Relaxed surfaces of SrCaSi (Pnma)

Miller indices refer to the conventional cell with roughly a = 8.1 Å, b = 4.9 Å, c = 9.2 Å. A slab's termination, or an adsorbate's site, needn't be the most stable one. Unless it was free, the lattice is the bulk crystal's, which may come from another functional.

A (001) slab with O added as an adsorbate (Ca4OSi4Sr4), relaxed in RPBE with the first 6 atoms held:
13
Lattice="4.9862 0 0 0 8.2097 0 0 0 23.3102" pbc="T T F"
Sr 3.74 0.29 6.526
Ca 1.247 5.066 7.309
Si 1.247 2.072 7.384
Ca 3.74 2.935 8.847
Si 3.74 6.066 8.842
Sr 1.247 8.202 9.695
Sr 1.192 4.055 11.184
Ca 3.742 6.866 11.909
Si 3.669 1.807 11.954
O 4.915 5.244 12.841
Ca 1.175 0.924 13.476
Si 1.289 6.139 13.565
Sr 3.69 4.1 14.38

A (001) slab with O added as an adsorbate (Ca4OSi4Sr4), relaxed in RPBE with the first 6 atoms held:
13
Lattice="4.9862 0 0 0 8.2097 0 0 0 23.3102" pbc="T T F"
Sr 3.74 0.29 6.526
Ca 1.247 5.066 7.309
Si 1.247 2.072 7.384
Ca 3.74 2.935 8.847
Si 3.74 6.066 8.842
Sr 1.247 8.202 9.695
Sr 1.209 4.134 11.018
Si 3.651 1.898 11.848
Ca 3.687 6.896 11.912
Si 1.194 6.109 13.395
Ca 1.118 0.933 13.5
O 4.129 1.986 13.607
Sr 3.725 4.264 14.267

A (001) slab with O added as an adsorbate (Ca4OSi4Sr4), relaxed in RPBE with the first 6 atoms held:
13
Lattice="4.9862 0 0 0 8.2097 0 0 0 23.3102" pbc="T T F"
Sr 3.74 0.29 6.526
Ca 1.247 5.066 7.309
Si 1.247 2.072 7.384
Ca 3.74 2.935 8.847
Si 3.74 6.066 8.842
Sr 1.247 8.202 9.695
Sr 1.246 4.214 11.061
Si 3.738 1.861 11.81
Ca 3.738 7.087 12.173
Ca 1.245 1.687 13.465
Si 1.244 5.898 13.615
O 1.244 3.991 13.786
Sr 3.739 4.263 14.292

A (001) slab with O added as an adsorbate (Ca4OSi4Sr4), relaxed in RPBE with the first 6 atoms held:
13
Lattice="4.9862 0 0 0 8.2097 0 0 0 23.3102" pbc="T T F"
Sr 3.74 0.29 6.526
Ca 1.247 5.066 7.309
Si 1.247 2.072 7.384
Ca 3.74 2.935 8.847
Si 3.74 6.066 8.842
Sr 1.247 8.202 9.695
Sr 1.249 3.973 11.313
Si 3.751 1.794 11.921
Ca 3.741 6.973 11.875
Ca 1.263 0.823 13.534
Si 1.232 6.121 13.57
O 1.265 4.334 13.864
Sr 3.747 4.299 14.293
